Trigonal Sc2CuIn3 from first principles

Sc2CuIn3 was modelled from Sc2CuGa3 (P3m1; itself a constructed crystal) by replacing Ga by In.

Method
r2SCAN: meta-GGA DFT, gave the structure
HSE06: hybrid DFT, relaxed for itself
PBEsol: plane-wave DFT, relaxed for itself
PET-OMAD-S: machine-learned potential, relaxed for itself

Computing times, on virtual CPUs of a shared AMD EPYC server
Method | k-points | One run
r2SCAN | 10×10×6 | 71 s on 1 CPU
PBEsol | 10×10×6 | 44 s on 1 CPU
r2SCAN+D3(BJ)-ATM | 10×10×6 | 49 s on 1 CPU
HSE06 | 8×8×5 | 78 s on 6 CPUs
PET-OMAD-S | n/a | under 1 s on 1 CPU
One run is the wall time to compute the 6-atom cell from scratch, at fixed geometry with those k-points, plus any analysis of its bands, orbitals and charges, which differs between methods.

HSE06 tends to make a metal's bands too wide and its moments too large, so a GGA is often nearer to measurement. The density of states is a broadened average over interpolated bands, and can be 20% or more from the value at the Fermi level itself.

Structure
The crystal is trigonal (P3m1). Its primitive cell in POSCAR format:
Sc2CuIn3
1.0
4.5582 0 0
-2.2791 3.9476 0
0 0 7.1242
Sc Cu In
2 1 3
Direct
0 0 0.0149
0 0 0.4676
0.3333 0.6667 0.1836
0.3333 0.6667 0.8053
0.6667 0.3333 0.2516
0.6667 0.3333 0.6739

Stability
At 0 K, PBEsol finds no imaginary vibration at the zone centre.

Properties
Property | Method and value
Formation energy (eV/atom) | r2SCAN gives −0.423, HSE06 gives −0.404, PBEsol gives −0.365, PET-OMAD-S gives −0.363
Volume per atom (Å³) | r2SCAN gives 21.37, HSE06 gives 21.47, PBEsol gives 20.71, PET-OMAD-S gives 20.63
Bulk modulus (GPa) | r2SCAN gives 74, HSE06 gives 73, PBEsol gives 77, PET-OMAD-S gives 74
Density of states at E_F (states/eV per atom) | r2SCAN gives 0.22, HSE06 gives 0.18, PBEsol gives 0.28
Shear modulus (GPa) | r2SCAN gives 44, HSE06 gives 46, PBEsol gives 43, PET-OMAD-S gives 39
Debye temperature from elasticity (K) | r2SCAN gives 312, HSE06 gives 317, PBEsol gives 307, PET-OMAD-S gives 291
Highest phonon at Γ (cm⁻¹) | HSE06 gives 228, PBEsol gives 223, PET-OMAD-S gives 220

It has no band gap in r2SCAN, and the states at the Fermi level are mainly Sc d. It has none in HSE06 either.